Relaxed crystal structures

Al4AsP3 (P63mc), relaxed in r2SCAN+rVV10:
{"group": "P6_3mc", "cell": {"a": 7.788, "c": 6.397}, "sites": [["Al", "2b", "1/3", "2/3", 0.995], ["Al", "6c", 0.8365, 0.1635, 0.0068], ["As", "2b", "1/3", "2/3", 0.3781], ["P", "6c", 0.8341, 0.1659, 0.3786]]}

LiAl2AsS2 (I-4m2), relaxed in r2SCAN+rVV10:
{"group": "I-4m2", "cell": {"a": 3.83, "c": 16.815}, "sites": [["Li", "2a", 0, 0, 0], ["Al", "4e", 0, 0, 0.3368], ["As", "2d", 0, 0.5, 0.75], ["S", "4f", 0, 0.5, 0.087]]}

Be2AsBr (I-42d), relaxed in r2SCAN+rVV10:
{"group": "I-42d", "cell": {"a": 5.274, "c": 10.635}, "sites": [["As", "4a", 0, 0, 0], ["Br", "4b", 0, 0, 0.5], ["Be", "8d", 0.2054, 0.25, 0.125]]}

Al3AsP2 (Cmc21), relaxed in r2SCAN+rVV10:
{"group": "Cmc2_1", "cell": {"a": 11.712, "b": 6.763, "c": 6.417}, "sites": [["Al", "4a", 0, 0.325, 0.996], ["Al", "8b", 0.1707, 0.837, 0.0074], ["As", "4a", 0, 0.3312, 0.3778], ["P", "8b", 0.1679, 0.8349, 0.3784]]}

Mg2AsN3 (Cmc21), relaxed in r2SCAN:
{"group": "Cmc2_1", "cell": {"a": 9.928, "b": 5.746, "c": 5.037}, "sites": [["As", "4a", 0, 0.3334, 0], ["Mg", "8b", 0.1661, 0.837, 0.9995], ["N", "4a", 0, 0.3676, 0.3668], ["N", "8b", 0.1494, 0.8116, 0.4132]]}

Ca2AsI (R-3m), relaxed in r2SCAN:
{"group": "R-3m", "cell": {"a": 4.383, "c": 22.376}, "sites": [["As", "3a", 0, 0, 0], ["I", "3b", 0, 0, 0.5], ["Ca", "6c", 0, 0, 0.2689]]}

Al5AsP4 (Cmc21), relaxed in r2SCAN+rVV10:
{"group": "Cmc2_1", "cell": {"a": 19.43, "b": 6.729, "c": 6.389}, "sites": [["Al", "4a", 0, 0.3246, 0.996], ["Al", "8b", 0.1031, 0.8361, 0.0073], ["Al", "8b", 0.2001, 0.3346, 0.0069], ["As", "4a", 0, 0.3306, 0.3784], ["P", "8b", 0.1017, 0.8342, 0.3791], ["P", "8b", 0.2012, 0.3341, 0.3801]]}

Al5AsP4 (Cmc21), relaxed in HSEsol:
{"group": "Cmc2_1", "cell": {"a": 19.394, "b": 6.716, "c": 6.358}, "sites": [["Al", "4a", 0, 0.3246, 0.996], ["Al", "8b", 0.1032, 0.8361, 0.0076], ["Al", "8b", 0.2001, 0.3347, 0.0072], ["As", "4a", 0, 0.3305, 0.3792], ["P", "8b", 0.1017, 0.8342, 0.38], ["P", "8b", 0.2013, 0.334, 0.381]]}

LiMg2AsI2 (P-3m1), relaxed in r2SCAN+rVV10:
{"group": "P-3m1", "cell": {"a": 4.189, "c": 11.024}, "sites": [["As", "1a", 0, 0, 0], ["Li", "1b", 0, 0, 0.5], ["Mg", "2d", "1/3", "2/3", 0.1036], ["I", "2d", "1/3", "2/3", 0.351]]}

AlAs (P63mc), relaxed in r2SCAN+rVV10:
{"group": "P6_3mc", "cell": {"a": 3.997, "c": 6.572}, "sites": [["Al", "2b", "1/3", "2/3", 0], ["As", "2b", "1/3", "2/3", 0.3744]]}

Li3AsO4 (Pmn21), relaxed in r2SCAN+rVV10:
{"group": "Pmn2_1", "cell": {"a": 6.226, "b": 5.345, "c": 4.921}, "sites": [["Li", "4b", 0.2478, 0.3314, 0.986], ["Li", "2a", 0.5, 0.8333, 0.9859], ["As", "2a", 0, 0.83, -0.0063], ["O", "4b", 0.2227, 0.6801, 0.8811], ["O", "2a", 0, 0.1299, 0.8837], ["O", "2a", 0.5, 0.1752, 0.8378]]}

AlAs (P63mc), relaxed in r2SCAN+rVV10:
{"group": "P6_3mc", "cell": {"a": 4.001, "c": 13.108}, "sites": [["Al", "2a", 0, 0, 0], ["Al", "2b", "1/3", "2/3", 0.2499], ["As", "2a", 0, 0, 0.187], ["As", "2b", "1/3", "2/3", 0.4377]]}
